Relaxed crystal structures

Sc2Ni4Ga3 (Cmce), relaxed in r2SCAN:
{"group": "Cmce", "cell": {"a": 5.138, "b": 14.412, "c": 6.891}, "sites": [["Sc", "8f", 0, 0.1025, 0.4106], ["Ni", "8e", 0.25, 0.4299, 0.25], ["Ni", "8f", 0, 0.1709, 0.013], ["Ga", "4a", 0, 0, 0], ["Ga", "8e", 0.25, 0.2623, 0.25]]}

ScGa (Cmcm), relaxed in PBEsol:
{"group": "Cmcm", "cell": {"a": 3.967, "b": 10.146, "c": 3.851}, "sites": [["Sc", "4c", 0, 0.1397, 0.25], ["Ga", "4c", 0, 0.4191, 0.25]]}

ScNiGa (Pnma), relaxed in r2SCAN:
{"group": "Pnma", "cell": {"a": 6.324, "b": 4.134, "c": 7.13}, "sites": [["Sc", "4c", 0.0144, 0.25, 0.1986], ["Ni", "4c", 0.2781, 0.25, 0.9029], ["Ga", "4c", 0.1794, 0.25, 0.5756]]}

Ni13Ga9 (C2/m), relaxed in r2SCAN:
{"group": "C2/m", "cell": {"a": 9.837, "b": 7.812, "c": 8.392, "beta": 125.36}, "sites": [["Ni", "2a", 0, 0, 0], ["Ni", "4f", 0.25, 0.25, 0.5], ["Ni", "4h", 0, 0.2602, 0.5], ["Ni", "4i", 0.2586, 0, 0.0135], ["Ni", "4i", 0.4465, 0, 0.6788], ["Ni", "8j", 0.1953, 0.261, 0.1615], ["Ga", "2b", 0, 0.5, 0], ["Ga", "4i", 0.1697, 0, 0.6157], ["Ga", "4i", 0.293, 0, 0.3336], ["Ga", "8j", 0.0408, 0.2123, 0.8105]]}
